Relaxed point defects in LuBiO2 (R-3m)

Each is one defect in a periodic cell, named by the atoms that it adds and removes. Nearby atoms may have rearranged, and its site needn't be the most stable one. Unless it was free, the lattice is the bulk crystal's, which may come from another functional.

One Bi vacancy (Bi11Lu12O24), relaxed in r2SCAN:
47
Lattice="-6.8511 1.9777 -6.8917 -8.5639 -4.9443 -13.7834 -10.2766 -5.9332 0" pbc="T T T"
Bi -18.835 -6.931 -17.229
Bi -13.668 -4.016 -17.229
O -18.853 -6.919 -14.853
O -15.413 -6.93 -14.857
O -13.676 -3.978 -14.876
O -10.269 -3.95 -14.848
Lu -17.126 -7.943 -13.816
Lu -15.416 -4.912 -13.751
Lu -11.975 -4.941 -13.783
Lu -10.291 -1.981 -13.784
O -18.867 -8.877 -12.691
O -15.393 -8.887 -12.698
O -17.129 -5.925 -12.71
O -13.69 -5.936 -12.714
O -10.272 -5.931 -12.712
O -11.997 -2.972 -12.718
Bi -17.052 -5.836 -10.359
Bi -15.464 -8.928 -10.334
Bi -13.707 -5.924 -10.338
Bi -10.227 -5.905 -10.342
Bi -12.111 -2.983 -10.316
Bi -8.599 -2.907 -10.338
O -13.705 -5.945 -7.961
O -10.299 -5.946 -7.978
O -11.996 -2.961 -7.965
O -5.143 -2.969 -7.964
O -8.57 -2.932 -7.985
O -6.842 0.003 -7.957
Lu -11.99 -6.923 -6.892
Lu -10.25 -3.973 -6.859
Lu -6.888 -3.977 -6.858
Lu -13.729 -3.938 -6.924
Lu -8.553 -0.978 -6.891
Lu -5.149 -1 -6.892
O -8.567 -4.946 -5.94
O -13.708 -7.914 -5.817
O -15.409 -4.979 -5.799
O -11.983 -4.95 -5.818
O -10.273 -1.966 -5.823
O -6.86 -1.981 -5.827
Bi -11.867 -4.928 -3.467
Bi -6.927 -2.075 -3.424
Bi -3.426 -1.978 -3.446
O -3.42 -1.975 -1.075
O -8.561 -4.943 -0.952
Lu -10.24 -5.912 -0.033
Lu -5.137 -2.966 0
